Relaxed structures from a DFT study of interstitial C near the interface of SiO2 on 4H-SiC(11-20)

They can include metastable forms and reference structures, such as a clean host or a free molecule. Learned potentials proposed many of the starting structures, and made any amorphous part.

A periodic cell (C81H4O57Si106, charge -3, net moment 1 μB), relaxed in r2SCAN:
248
Lattice="10.6618 0 0 0 10.0772 0 0.455 0.5969 26.1351" pbc="T T T"
C 8.114 2.131 0.518
Si 2.805 0.161 0.617
C 2.836 2.089 0.577
C 4.539 7.088 0.648
C 6.411 9.544 0.59
Si 8.121 0.223 0.71
Si 4.575 5.205 0.726
Si 6.327 7.652 0.665
C 1.082 9.527 0.74
Si 1.033 2.648 0.767
Si 6.338 2.737 0.773
C 0.936 4.543 0.768
C 6.34 4.609 0.814
Si 9.923 5.368 0.792
C 10.043 7.236 0.758
Si 1.165 7.684 0.903
Si 5.447 0.148 2.143
Si 9.032 2.744 2.136
Si 0.134 0.186 2.214
Si 3.703 2.68 2.186
C 3.685 4.564 2.236
C 7.26 7.124 2.214
Si 9.034 7.789 2.244
C 3.674 9.627 2.181
C 9.013 9.676 2.224
C 5.47 2.046 2.255
C 0.13 2.068 2.252
C 9.031 4.632 2.266
Si 1.91 5.176 2.288
Si 7.253 5.243 2.308
Si 3.723 7.734 2.251
C 1.976 7.046 2.378
Si 2.801 0.178 3.733
C 2.803 2.07 3.738
C 8.144 2.102 3.716
C 6.353 9.634 3.717
Si 8.123 0.21 3.767
Si 1.021 2.692 3.79
Si 6.359 2.696 3.781
C 1.016 4.573 3.814
C 6.354 4.588 3.806
Si 4.579 5.216 3.781
Si 9.909 5.229 3.807
C 4.599 7.112 3.775
C 9.901 7.127 3.784
Si 1.024 7.738 3.834
Si 6.365 7.756 3.751
C 1.026 9.624 3.752
Si 0.134 0.169 5.303
Si 5.473 0.187 5.284
C 0.136 2.067 5.321
C 5.472 2.077 5.312
Si 3.695 2.696 5.29
Si 9.023 2.707 5.293
C 3.693 4.585 5.312
C 9.018 4.594 5.33
Si 1.917 5.22 5.337
Si 7.24 5.226 5.332
C 1.912 7.11 5.348
C 7.238 7.123 5.304
Si 3.687 7.741 5.306
Si 9.016 7.754 5.319
C 3.688 9.629 5.288
C 9.015 9.639 5.296
Si 2.804 0.181 6.84
Si 8.125 0.183 6.832
C 2.803 2.075 6.831
C 8.131 2.078 6.836
C 4.572 7.116 6.837
Si 6.35 7.748 6.844
C 1.021 9.63 6.849
C 6.351 9.631 6.828
Si 1.024 2.7 6.859
Si 6.354 2.7 6.853
C 1.029 4.589 6.867
C 6.353 4.59 6.864
Si 4.577 5.224 6.85
Si 9.914 5.224 6.858
C 9.9 7.12 6.855
Si 1.016 7.746 6.862
C 5.464 2.072 8.392
C 10.794 2.08 8.402
Si 3.685 2.699 8.376
Si 9.02 2.704 8.379
C 3.691 4.587 8.389
C 9.027 4.592 8.389
Si 1.915 5.222 8.4
Si 7.248 5.225 8.394
C 1.906 7.118 8.4
C 7.238 7.118 8.376
Si 3.687 7.745 8.375
Si 9.012 7.746 8.386
C 3.684 9.628 8.38
C 9.014 9.634 8.385
Si 5.458 10.251 8.373
Si 10.796 10.266 8.394
C 2.791 2.069 9.906
C 8.124 2.08 9.922
Si 1.018 2.704 9.945
Si 6.347 2.701 9.934
C 1.03 4.591 9.945
C 6.365 4.589 9.929
Si 4.586 5.217 9.922
Si 9.915 5.227 9.918
C 4.578 7.11 9.9
C 9.912 7.12 9.92
Si 1.027 7.746 9.938
Si 6.353 7.746 9.903
C 1.014 9.634 9.933
C 6.343 9.634 9.924
Si 2.792 10.25 9.917
Si 8.126 10.262 9.922
Si 3.672 2.693 11.432
C 7.268 7.118 11.434
Si 3.692 7.73 11.427
C 5.447 2.08 11.483
C 10.777 2.093 11.508
Si 9.006 2.705 11.459
C 3.697 4.577 11.459
C 9.036 4.593 11.456
Si 1.93 5.228 11.481
Si 7.257 5.223 11.453
C 1.917 7.119 11.475
Si 9.041 7.754 11.458
C 3.676 9.618 11.471
C 9.006 9.638 11.461
Si 5.441 10.267 11.467
Si 10.782 10.268 11.471
C 2.737 2.049 12.914
C 4.634 7.056 12.902
Si 6.377 7.753 12.943
C 8.082 2.058 12.992
Si 6.328 2.698 13.039
C 6.375 4.581 13.012
Si 4.592 5.178 12.999
Si 9.953 5.246 12.966
C 9.945 7.129 13.004
Si 1.067 7.762 13.037
C 0.997 9.635 13.012
C 6.311 9.64 12.998
Si 2.765 10.246 13.008
Si 8.088 10.235 12.996
Si 1.02 2.742 13.056
C 1.085 4.639 13.055
Si 3.566 2.605 14.436
Si 8.979 2.748 14.426
Si 3.826 7.698 14.401
C 9.041 4.628 14.474
Si 7.289 5.306 14.481
C 7.257 7.163 14.483
Si 9.013 7.721 14.523
C 3.709 9.54 14.51
C 8.995 9.575 14.484
Si 10.714 10.226 14.522
C 5.354 2.042 14.568
C 10.721 2.051 14.572
C 3.725 4.507 14.584
Si 1.993 5.35 14.607
C 2.056 7.23 14.582
Si 5.444 10.222 14.583
H 8.51 9.947 15.393
H 2.865 2.099 15.631
O 4.743 7.239 15.71
O 6.443 4.995 15.844
O 0.957 5.071 15.834
O 6.189 9.445 15.841
O 5.454 2.697 15.894
Si 10.015 5.343 15.909
O 9.693 6.947 15.851
Si 6.274 7.794 15.939
O 0.6 9.508 15.871
O 3.101 9.476 15.862
O 8.455 2.361 15.954
O 0.345 2.467 15.973
Si 4.986 4.295 15.974
Si 1.8 8.426 16.098
Si 9.694 2.842 16.915
O 9.586 4.456 17.21
O 4.344 4.655 17.396
O 6.905 7.385 17.378
O 1.712 7.726 17.52
O 9.733 2.106 18.308
O 10.517 8.802 18.68
Si 6.775 8.05 18.859
O 5.232 8.505 18.893
Si 4.501 4.429 18.976
O 7.891 9.213 18.995
Si 1.197 7.95 19.181
O 3.846 3.027 19.363
O 6.064 4.417 19.357
O 1.303 6.346 19.636
O 2.604 8.657 19.618
O 4.164 0.571 19.683
Si 9.356 9.237 19.733
O 3.752 5.576 19.8
Si 9.293 2.152 19.856
Si 4.102 9.06 19.898
O 7.768 2.61 20.034
O 7.063 7.104 20.13
O 1.754 1.831 20.281
Si 3.374 1.812 20.283
O 9.485 0.661 20.35
Si 6.861 3.789 20.616
O 10.213 3.158 20.714
Si 2.382 5.744 20.669
O 0.577 8.206 20.994
O 1.838 4.324 21.238
C 9.905 8.309 21.189
Si 1.043 2.917 21.263
O 7.714 4.948 21.329
O 4.51 8.633 21.408
Si 7.088 6.414 21.593
O 5.838 3.265 21.727
O 3.714 1.882 21.863
O 2.911 6.589 21.969
O 5.564 6.342 22.157
Si 4.296 7.342 22.359
Si 5.047 2.246 22.678
O 7.988 7.108 22.728
O 1.029 2.32 22.777
Si 9.055 8.351 22.782
O 5.951 0.953 22.95
O 8.079 9.626 23.1
Si 7.248 0.677 23.892
O 8.109 2.062 23.914
O 4.321 7.857 23.891
O 10.111 8.208 24.021
O 4.612 2.936 24.06
O 10.069 3.802 24.052
Si 0.883 3.149 24.153
O 2.264 4.019 24.315
O 7.611 4.586 24.428
Si 8.666 3.33 24.75
Si 3.667 3.676 25.127
O 6.501 10.492 25.337
Si 3.937 8.342 25.374
Si 10.296 8.971 25.418
O 4.324 5.114 25.533
Si 7.768 5.814 25.511
O 7.438 7.431 25.47
O 0.968 9.943 25.507
O 3.863 9.984 25.465
O 9.157 10.127 25.523
O 0.785 2.465 25.621
H 6.034 2.899 25.739
O 9.379 5.667 25.688
O 2.453 7.737 25.72
H 1.918 5.541 26.036

A periodic cell (C81H4O57Si106, charge -2, net moment 2 μB), relaxed in r2SCAN:
248
Lattice="10.6618 0 0 0 10.0772 0 0.455 0.5969 26.1351" pbc="T T T"
C 8.113 2.133 0.521
Si 2.806 0.165 0.615
C 2.834 2.092 0.576
C 4.546 7.093 0.649
C 6.419 9.542 0.598
Si 8.124 0.227 0.712
Si 4.576 5.208 0.722
Si 6.336 7.648 0.661
C 1.085 9.529 0.748
Si 1.029 2.649 0.76
Si 6.338 2.74 0.769
C 0.935 4.545 0.771
C 6.34 4.612 0.813
Si 9.924 5.371 0.789
C 10.049 7.237 0.76
Si 1.17 7.686 0.901
Si 5.449 0.157 2.15
Si 9.027 2.746 2.134
Si 0.131 0.189 2.217
Si 3.701 2.683 2.181
C 3.687 4.568 2.238
C 7.267 7.126 2.217
Si 3.725 7.733 2.247
Si 9.042 7.79 2.241
C 3.676 9.632 2.187
C 9.014 9.678 2.23
C 0.126 2.072 2.252
C 5.466 2.052 2.255
C 9.03 4.635 2.268
Si 1.913 5.179 2.286
Si 7.252 5.243 2.305
C 1.983 7.049 2.379
Si 2.801 0.183 3.737
C 2.798 2.075 3.736
C 8.138 2.105 3.715
C 6.356 9.635 3.718
Si 8.124 0.213 3.764
Si 1.016 2.695 3.788
Si 6.355 2.699 3.78
C 1.017 4.576 3.814
C 6.351 4.59 3.808
Si 4.579 5.218 3.78
Si 9.911 5.231 3.806
C 4.608 7.116 3.774
C 9.91 7.13 3.785
Si 1.03 7.739 3.832
Si 6.374 7.754 3.756
C 1.028 9.626 3.756
Si 0.134 0.172 5.305
Si 5.471 0.186 5.281
C 0.13 2.071 5.319
C 5.466 2.078 5.311
Si 3.688 2.698 5.287
Si 9.018 2.709 5.289
C 3.691 4.588 5.313
C 9.019 4.596 5.329
Si 1.915 5.221 5.336
Si 7.242 5.227 5.332
C 1.921 7.113 5.349
C 7.249 7.123 5.307
Si 3.696 7.741 5.306
Si 9.025 7.754 5.318
C 3.689 9.63 5.288
C 9.014 9.641 5.299
Si 2.798 0.183 6.838
Si 8.124 0.189 6.833
C 2.797 2.078 6.828
C 8.127 2.082 6.834
C 4.58 7.117 6.838
Si 6.354 7.748 6.844
C 1.021 9.632 6.848
C 6.35 9.632 6.827
Si 1.019 2.701 6.858
Si 6.35 2.702 6.85
C 1.025 4.591 6.867
C 6.353 4.591 6.863
Si 4.579 5.224 6.85
Si 9.912 5.227 6.858
C 9.909 7.121 6.856
Si 1.023 7.747 6.864
C 5.458 2.075 8.389
C 10.788 2.081 8.4
Si 3.68 2.7 8.372
Si 9.014 2.705 8.379
C 3.689 4.589 8.387
C 9.023 4.593 8.389
Si 1.915 5.224 8.402
Si 7.246 5.226 8.393
C 1.915 7.12 8.402
C 7.247 7.119 8.377
Si 3.695 7.744 8.375
Si 9.021 7.747 8.387
C 3.683 9.629 8.378
C 9.013 9.636 8.381
Si 5.458 10.252 8.374
Si 10.795 10.265 8.39
C 2.787 2.072 9.902
C 8.119 2.081 9.919
Si 1.013 2.705 9.944
Si 6.342 2.701 9.934
C 1.028 4.593 9.943
C 6.36 4.59 9.928
Si 4.583 5.219 9.922
Si 9.915 5.227 9.919
C 4.584 7.112 9.9
C 9.918 7.12 9.921
Si 1.029 7.747 9.939
Si 6.359 7.746 9.905
C 1.011 9.636 9.931
C 6.344 9.634 9.919
Si 2.789 10.256 9.915
Si 8.122 10.262 9.919
Si 3.667 2.694 11.432
C 7.272 7.119 11.435
Si 3.696 7.729 11.431
C 5.442 2.081 11.479
C 10.772 2.094 11.504
Si 9.001 2.706 11.457
C 3.695 4.577 11.457
C 9.033 4.595 11.452
Si 1.928 5.229 11.481
Si 7.255 5.223 11.457
C 1.922 7.121 11.474
Si 9.046 7.753 11.46
C 3.675 9.619 11.463
C 9.004 9.638 11.457
Si 5.44 10.267 11.459
Si 10.78 10.269 11.474
C 2.733 2.049 12.911
C 4.635 7.055 12.903
Si 6.375 7.752 12.946
C 8.08 2.061 12.988
Si 6.327 2.7 13.037
C 6.374 4.583 13.01
Si 4.591 5.177 13.002
Si 9.951 5.249 12.967
C 9.948 7.131 13.004
Si 1.07 7.761 13.041
C 0.995 9.635 13.009
C 6.305 9.642 12.991
Si 2.76 10.245 13.003
Si 8.085 10.239 12.992
Si 1.017 2.742 13.054
C 1.082 4.64 13.052
Si 3.563 2.605 14.436
Si 8.976 2.748 14.428
Si 3.827 7.697 14.406
C 9.039 4.628 14.471
Si 7.289 5.309 14.482
C 7.258 7.166 14.483
Si 9.014 7.721 14.527
C 3.708 9.539 14.503
C 8.992 9.575 14.476
Si 10.71 10.227 14.521
C 5.352 2.045 14.567
C 10.719 2.052 14.568
C 3.722 4.507 14.582
Si 1.991 5.351 14.611
C 2.057 7.229 14.582
Si 5.442 10.222 14.585
H 8.503 9.948 15.384
H 2.861 2.092 15.627
O 4.745 7.243 15.711
O 6.44 4.995 15.841
O 0.953 5.069 15.832
O 9.693 6.946 15.849
O 6.192 9.448 15.834
O 3.093 9.486 15.847
O 8.453 2.357 15.95
O 5.452 2.698 15.886
Si 10.011 5.341 15.914
Si 6.276 7.796 15.946
O 0.594 9.504 15.864
O 0.342 2.469 15.964
Si 4.983 4.297 15.979
Si 1.799 8.429 16.102
Si 9.691 2.837 16.916
O 9.579 4.451 17.207
O 4.343 4.654 17.397
O 6.909 7.388 17.379
O 1.715 7.731 17.521
O 9.738 2.097 18.305
O 10.519 8.804 18.683
Si 6.777 8.051 18.865
O 5.233 8.503 18.892
Si 4.499 4.43 18.98
O 7.893 9.214 18.995
Si 1.197 7.955 19.192
O 3.845 3.028 19.362
O 6.062 4.419 19.359
O 1.303 6.349 19.639
O 2.606 8.659 19.621
O 4.168 0.572 19.684
Si 9.357 9.241 19.734
O 3.752 5.579 19.801
Si 9.295 2.152 19.854
Si 4.104 9.061 19.898
O 7.771 2.612 20.022
O 7.069 7.106 20.135
O 1.754 1.831 20.279
Si 3.374 1.811 20.281
O 9.485 0.663 20.354
Si 6.864 3.787 20.613
O 10.214 3.161 20.709
Si 2.382 5.746 20.671
O 0.577 8.21 20.998
O 1.839 4.325 21.241
C 9.905 8.313 21.191
Si 1.044 2.919 21.257
O 7.715 4.944 21.331
O 4.516 8.634 21.408
Si 7.093 6.41 21.596
O 5.85 3.252 21.729
O 3.712 1.885 21.863
O 2.914 6.59 21.972
O 5.569 6.342 22.163
Si 4.301 7.341 22.356
Si 5.045 2.244 22.677
O 7.995 7.099 22.736
O 1.026 2.321 22.774
Si 9.055 8.348 22.784
O 5.936 0.944 22.969
O 8.071 9.615 23.12
Si 7.237 0.669 23.899
O 8.1 2.053 23.927
O 4.328 7.861 23.891
O 10.117 8.211 24.024
O 4.612 2.942 24.059
Si 0.878 3.149 24.147
O 10.063 3.801 24.053
O 2.256 4.023 24.32
O 7.606 4.582 24.432
Si 8.662 3.326 24.746
Si 3.663 3.68 25.119
Si 3.943 8.346 25.368
Si 10.302 8.974 25.416
O 6.497 10.489 25.356
O 4.32 5.116 25.537
Si 7.77 5.815 25.505
O 7.445 7.433 25.472
O 0.974 9.948 25.519
O 3.869 9.988 25.472
O 9.165 10.128 25.533
O 0.78 2.465 25.619
H 6.031 2.894 25.74
O 9.379 5.668 25.688
O 2.461 7.742 25.722
H 1.915 5.542 26.037

A periodic cell (C81H4O57Si106, charge +2), relaxed in r2SCAN:
248
Lattice="10.6618 0 0 0 10.0772 0 0.455 0.5969 26.1351" pbc="T T T"
C 8.092 2.114 0.52
Si 2.805 0.167 0.621
C 2.812 2.086 0.587
C 6.413 9.519 0.634
Si 8.116 0.217 0.718
Si 4.564 5.191 0.717
C 4.548 7.08 0.672
C 10.046 7.231 0.733
Si 6.339 7.624 0.675
Si 1.008 2.64 0.761
Si 6.319 2.727 0.768
C 0.928 4.537 0.777
C 6.329 4.598 0.824
Si 9.917 5.359 0.778
C 1.086 9.523 0.761
Si 1.172 7.673 0.889
Si 9.013 2.734 2.131
Si 0.123 0.179 2.231
Si 5.445 0.155 2.171
Si 3.688 2.674 2.183
C 3.678 4.556 2.241
C 7.269 7.11 2.229
Si 9.043 7.775 2.233
C 3.67 9.621 2.197
C 9.012 9.662 2.231
C 5.453 2.041 2.26
C 0.111 2.061 2.26
C 9.022 4.625 2.265
Si 1.904 5.167 2.284
Si 7.243 5.227 2.31
Si 3.716 7.718 2.256
C 1.979 7.037 2.374
C 2.788 2.063 3.742
C 8.128 2.092 3.719
C 6.354 9.619 3.73
Si 2.799 0.173 3.751
Si 8.124 0.2 3.76
Si 1.007 2.685 3.79
Si 6.345 2.686 3.781
C 1.012 4.565 3.819
C 6.343 4.574 3.817
Si 4.572 5.204 3.779
Si 9.906 5.217 3.801
C 4.608 7.102 3.779
C 9.914 7.118 3.782
Si 1.034 7.724 3.826
Si 6.377 7.735 3.769
C 1.025 9.613 3.766
Si 0.131 0.173 5.311
Si 5.462 0.17 5.288
C 0.124 2.062 5.326
C 5.459 2.062 5.317
Si 3.681 2.688 5.29
Si 9.014 2.698 5.288
C 3.684 4.576 5.32
C 9.015 4.583 5.331
Si 1.911 5.208 5.335
Si 7.24 5.213 5.333
C 1.921 7.101 5.35
C 7.253 7.106 5.311
Si 3.698 7.728 5.311
Si 9.023 7.737 5.316
C 3.687 9.615 5.295
C 9.013 9.627 5.3
Si 2.798 0.171 6.838
Si 8.127 0.176 6.842
C 2.793 2.064 6.836
C 8.124 2.068 6.838
C 4.586 7.103 6.844
Si 6.36 7.731 6.843
C 6.352 9.617 6.832
Si 1.017 2.691 6.859
Si 6.349 2.691 6.85
C 1.022 4.577 6.874
C 6.352 4.577 6.868
Si 4.578 5.21 6.851
Si 9.911 5.214 6.857
C 9.915 7.108 6.852
Si 1.03 7.73 6.87
C 1.021 9.618 6.851
C 5.457 2.063 8.393
C 10.787 2.067 8.407
Si 3.681 2.69 8.371
Si 9.015 2.694 8.379
C 3.691 4.576 8.394
C 9.022 4.58 8.394
Si 1.917 5.212 8.402
Si 7.249 5.213 8.39
C 1.922 7.105 8.401
C 7.253 7.105 8.377
Si 3.696 7.727 8.377
Si 9.027 7.732 8.386
C 3.686 9.615 8.379
C 9.016 9.62 8.38
Si 5.46 10.248 8.376
Si 10.791 10.252 8.392
C 2.787 2.06 9.906
C 8.121 2.066 9.926
Si 1.014 2.695 9.945
Si 6.348 2.692 9.927
C 1.032 4.579 9.947
C 6.362 4.576 9.934
Si 4.588 5.209 9.924
Si 9.921 5.214 9.92
C 4.595 7.1 9.902
C 9.927 7.106 9.92
Si 1.035 7.732 9.933
Si 6.369 7.729 9.907
C 1.016 9.623 9.934
C 6.35 9.618 9.915
Si 2.792 10.245 9.918
Si 8.125 10.249 9.918
Si 3.669 2.686 11.428
C 7.286 7.104 11.432
Si 3.706 7.715 11.428
Si 5.445 10.251 11.449
C 5.444 2.066 11.479
C 10.776 2.082 11.518
Si 9.006 2.697 11.457
C 3.7 4.565 11.468
C 9.04 4.581 11.458
Si 1.934 5.215 11.479
Si 7.265 5.211 11.456
C 1.934 7.106 11.464
Si 9.057 7.736 11.457
C 3.681 9.606 11.459
C 9.011 9.623 11.455
Si 10.786 10.26 11.477
C 2.744 2.038 12.923
C 4.652 7.042 12.902
Si 6.39 7.738 12.934
C 8.084 2.044 13.002
Si 6.334 2.696 13.012
C 6.382 4.569 13.018
Si 4.604 5.164 13.009
Si 9.96 5.234 12.974
C 9.962 7.116 13.004
Si 1.08 7.746 13.015
C 1.003 9.622 13.014
C 6.31 9.63 12.98
Si 2.768 10.236 12.991
Si 8.092 10.226 12.99
Si 1.019 2.733 13.064
C 1.091 4.625 13.058
Si 3.557 2.614 14.445
Si 8.977 2.734 14.449
Si 3.863 7.679 14.403
C 9.047 4.611 14.48
Si 7.304 5.298 14.488
C 2.081 7.216 14.546
C 7.273 7.158 14.47
Si 9.035 7.7 14.528
C 3.716 9.533 14.494
C 8.992 9.558 14.473
Si 10.706 10.216 14.519
C 5.36 2.039 14.588
C 10.727 2.035 14.595
C 3.738 4.505 14.614
Si 1.997 5.332 14.613
Si 5.465 10.22 14.567
H 8.507 9.94 15.379
H 2.887 2.083 15.65
O 4.772 7.263 15.734
O 0.968 5.059 15.84
O 3.071 9.486 15.813
O 6.209 9.473 15.824
O 5.521 2.688 15.857
O 6.462 5.003 15.859
Si 10.019 5.309 15.929
O 9.701 6.92 15.858
Si 6.309 7.826 15.909
O 0.568 9.474 15.875
O 8.454 2.329 15.965
O 0.342 2.42 15.996
Si 5.014 4.293 16.007
Si 1.786 8.413 15.985
Si 9.684 2.788 16.954
O 9.606 4.406 17.221
O 7.016 7.521 17.336
O 1.648 7.617 17.375
O 4.45 4.587 17.471
O 9.665 2.033 18.348
Si 7.244 8.145 18.799
Si 1.696 7.81 18.979
O 8.583 9.033 18.963
Si 4.601 4.338 19.054
O 3.251 8.141 19.247
O 5.882 8.804 19.3
O 4.003 2.909 19.41
O 0.587 8.926 19.377
O 6.161 4.403 19.502
O 8.719 6.058 19.494
O 3.948 10.517 19.579
Si 9.337 2.137 19.926
O 3.791 5.458 19.857
O 1.403 6.5 19.89
Si 4.399 9.03 19.914
C 7.819 6.695 19.954
Si 9.818 9.273 20.03
O 1.734 1.924 20.229
O 7.776 2.437 20.172
Si 3.338 1.737 20.269
O 9.727 0.708 20.54
O 10.22 3.247 20.686
Si 6.852 3.612 20.749
Si 2.503 5.714 20.8
Si 1.035 2.957 21.273
O 1.853 4.35 21.338
O 9.579 8.387 21.357
O 4.494 8.708 21.487
O 7.706 4.66 21.637
O 5.71 3.12 21.735
Si 7.283 6.189 21.813
O 3.649 1.675 21.854
O 5.727 6.466 22.092
O 3.064 6.568 22.066
Si 4.415 7.392 22.416
Si 4.931 2.114 22.711
O 1.008 2.314 22.767
O 8.22 6.919 22.889
Si 8.995 8.352 22.862
O 5.859 0.851 23.026
O 7.945 9.524 23.173
Si 7.166 0.637 23.949
O 8.038 2.011 23.924
O 10.196 8.343 23.941
O 10.014 3.755 24.033
O 4.461 7.858 23.95
O 4.508 2.866 24.059
Si 0.843 3.136 24.15
O 2.21 4.027 24.335
O 7.571 4.557 24.454
Si 8.622 3.288 24.739
Si 3.62 3.669 25.125
Si 3.968 8.352 25.398
Si 10.313 8.999 25.41
O 6.463 10.469 25.414
O 4.316 5.092 25.527
Si 7.767 5.793 25.52
O 7.448 7.418 25.481
O 0.971 9.981 25.545
O 3.869 9.991 25.482
O 9.143 10.118 25.527
O 0.747 2.461 25.628
H 6.002 2.885 25.742
O 9.378 5.649 25.675
O 2.472 7.752 25.704
H 1.908 5.532 26.04

A periodic cell (C81H4O57Si106, charge +2), relaxed in r2SCAN:
248
Lattice="10.6618 0 0 0 10.0772 0 0.455 0.5969 26.1351" pbc="T T T"
C 2.735 2.084 0.55
Si 2.779 0.164 0.638
C 4.533 7.107 0.633
C 6.384 9.568 0.645
C 8.142 2.088 0.653
Si 6.355 2.754 0.706
C 0.869 4.542 0.744
C 6.326 4.623 0.746
Si 4.549 5.216 0.705
Si 9.846 5.355 0.749
C 10.031 7.219 0.744
Si 6.316 7.688 0.699
Si 8.092 0.168 0.827
Si 0.947 2.663 0.756
C 1.068 9.526 0.79
Si 1.168 7.671 0.88
Si 5.413 0.183 2.167
C 5.437 2.072 2.195
Si 3.655 2.687 2.168
Si 9.006 2.739 2.228
C 3.649 4.566 2.215
C 7.241 7.122 2.234
Si 3.695 7.724 2.24
C 3.65 9.633 2.203
Si 0.11 0.165 2.259
C 0.092 2.055 2.253
C 8.992 4.628 2.264
Si 1.871 5.17 2.274
Si 7.215 5.234 2.283
Si 9.028 7.757 2.257
C 9.006 9.638 2.29
C 1.959 7.036 2.364
C 2.772 2.064 3.727
C 8.095 2.086 3.749
C 6.323 9.628 3.727
Si 2.776 0.17 3.758
Si 8.096 0.191 3.797
Si 0.994 2.683 3.793
Si 6.311 2.693 3.763
C 0.985 4.561 3.804
C 6.312 4.579 3.785
Si 4.54 5.206 3.771
Si 9.88 5.217 3.807
C 4.58 7.105 3.766
C 9.892 7.11 3.796
Si 1.01 7.718 3.825
Si 6.347 7.739 3.772
C 1.006 9.609 3.783
Si 0.102 0.164 5.322
Si 5.429 0.169 5.291
C 0.096 2.056 5.316
C 5.429 2.061 5.297
Si 3.653 2.685 5.288
Si 8.982 2.693 5.31
C 3.653 4.573 5.306
C 8.982 4.578 5.325
Si 1.88 5.201 5.333
Si 7.205 5.208 5.322
C 1.89 7.095 5.346
C 7.219 7.105 5.311
Si 3.666 7.723 5.305
Si 8.991 7.729 5.326
C 3.657 9.612 5.297
C 8.983 9.62 5.322
Si 2.763 0.162 6.84
C 2.759 2.056 6.826
C 8.089 2.06 6.844
Si 6.313 2.681 6.843
Si 4.541 5.201 6.846
C 4.548 7.095 6.837
Si 6.321 7.723 6.842
C 6.315 9.611 6.839
Si 8.091 0.166 6.855
Si 0.983 2.681 6.858
C 0.985 4.568 6.863
C 6.315 4.57 6.852
Si 9.873 5.204 6.859
C 9.878 7.099 6.858
Si 0.992 7.721 6.868
C 0.986 9.609 6.858
C 5.419 2.052 8.381
C 10.749 2.055 8.4
Si 3.642 2.675 8.369
Si 8.975 2.68 8.386
C 3.649 4.563 8.383
C 8.98 4.568 8.389
Si 1.875 5.197 8.397
Si 7.206 5.199 8.383
C 1.878 7.092 8.397
C 7.209 7.093 8.377
Si 3.652 7.715 8.368
Si 8.983 7.72 8.389
C 3.646 9.603 8.383
C 8.975 9.607 8.392
Si 5.42 10.236 8.385
Si 10.752 10.239 8.394
C 2.744 2.043 9.902
C 8.079 2.05 9.925
Si 0.972 2.676 9.943
Si 6.303 2.667 9.921
C 0.985 4.562 9.938
C 6.313 4.558 9.924
Si 4.539 5.19 9.915
Si 9.874 5.196 9.915
C 4.545 7.082 9.892
C 9.876 7.09 9.924
Si 0.985 7.716 9.926
Si 6.319 7.714 9.903
C 0.972 9.607 9.938
C 6.304 9.601 9.939
Si 2.749 10.228 9.921
Si 8.083 10.232 9.926
Si 3.624 2.658 11.428
Si 7.212 5.193 11.437
C 7.225 7.091 11.434
Si 3.649 7.696 11.408
C 5.397 2.038 11.46
C 10.731 2.065 11.509
Si 8.96 2.671 11.457
C 3.648 4.54 11.457
C 8.986 4.562 11.453
Si 1.881 5.194 11.469
C 1.877 7.086 11.456
Si 8.999 7.718 11.456
C 3.634 9.584 11.471
C 8.963 9.603 11.466
Si 5.398 10.227 11.481
Si 10.743 10.243 11.477
C 2.695 2.015 12.923
C 4.592 7.017 12.881
Si 6.318 7.726 12.933
C 8.036 2.02 12.994
Si 6.279 2.642 12.994
C 6.313 4.52 12.999
C 1.034 4.601 13.048
Si 4.536 5.14 12.99
Si 9.911 5.21 12.956
C 9.895 7.091 13.009
Si 1.01 7.731 12.998
C 0.96 9.604 13.019
Si 2.733 10.214 13.01
Si 8.042 10.201 12.998
Si 0.971 2.701 13.058
C 6.259 9.612 13.062
Si 3.767 7.676 14.344
Si 3.516 2.582 14.436
Si 8.935 2.677 14.442
Si 7.305 5.221 14.364
C 7.22 7.07 14.421
C 5.317 2.066 14.536
C 9.006 4.559 14.479
C 2.001 7.204 14.514
Si 8.965 7.68 14.532
C 3.709 9.511 14.542
C 8.936 9.528 14.482
Si 10.652 10.191 14.518
C 10.681 2.008 14.584
C 3.656 4.489 14.596
Si 1.923 5.324 14.591
Si 5.425 10.255 14.679
H 8.463 9.916 15.391
H 2.877 2.08 15.674
O 4.589 7.14 15.68
O 5.619 2.824 15.764
O 0.903 5.061 15.829
O 3.025 9.437 15.848
O 6.311 5.221 15.872
Si 9.96 5.296 15.927
Si 6.168 6.945 15.894
O 9.596 6.895 15.873
O 0.516 9.455 15.876
O 8.417 2.299 15.968
O 0.304 2.424 15.984
Si 4.875 4.272 15.991
Si 1.728 8.387 15.962
O 6.157 9.824 16.107
Si 9.65 2.782 16.939
O 9.531 4.402 17.214
O 1.584 7.574 17.338
O 6.604 7.552 17.292
O 4.355 4.56 17.468
Si 6.517 9.164 17.561
O 8.044 9.594 18.067
O 9.66 2.072 18.351
O 5.479 9.513 18.715
Si 1.745 7.83 18.919
Si 4.6 4.23 19.039
O 3.345 7.993 19.126
C 8.458 8.917 19.196
O 4.335 2.659 19.297
O 0.767 9.066 19.324
O 6.144 4.519 19.41
O 7.749 8.094 19.723
Si 4.292 9.136 19.74
O 1.39 6.555 19.847
O 3.307 10.395 19.774
Si 9.341 2.263 19.919
O 3.599 5.11 19.919
Si 10.059 9.408 20.108
O 1.885 2.44 20.177
O 7.792 2.608 20.187
Si 3.366 1.819 20.274
O 9.833 0.867 20.55
O 10.206 3.43 20.615
Si 6.912 3.87 20.686
Si 2.461 5.813 20.819
Si 1.005 3.241 21.247
O 4.798 8.721 21.22
O 7.795 4.982 21.437
O 10.032 8.604 21.489
O 1.627 4.681 21.618
O 3.848 1.792 21.814
O 5.81 3.44 21.784
O 3.155 6.781 21.907
O 5.773 6.505 22.216
Si 4.537 7.533 22.303
Si 7.252 5.979 22.578
Si 5.102 2.309 22.678
O 1.001 2.429 22.675
O 8.33 7.127 22.73
Si 9.154 8.473 22.824
O 6.155 1.153 23.003
O 8.127 9.672 23.15
O 4.421 8.079 23.827
Si 7.362 0.737 23.99
Si 0.881 3.311 24.005
O 10.034 3.927 24.005
O 10.244 8.349 24.014
O 8.388 2.025 24.118
O 4.544 2.921 24.054
O 7.193 5.287 24.064
O 2.244 4.056 24.357
Si 9.325 2.894 25.095
Si 3.652 3.674 25.137
Si 3.96 8.408 25.337
O 6.525 10.541 25.393
O 0.487 2.565 25.515
O 4.289 5.113 25.532
Si 7.69 5.948 25.451
O 7.503 7.58 25.522
Si 10.312 9.008 25.457
O 3.871 10.044 25.49
H 6.135 2.916 25.62
O 0.945 10.028 25.57
O 9.14 10.123 25.616
O 9.27 5.604 25.658
O 2.47 7.791 25.674
H 1.864 5.537 26.017
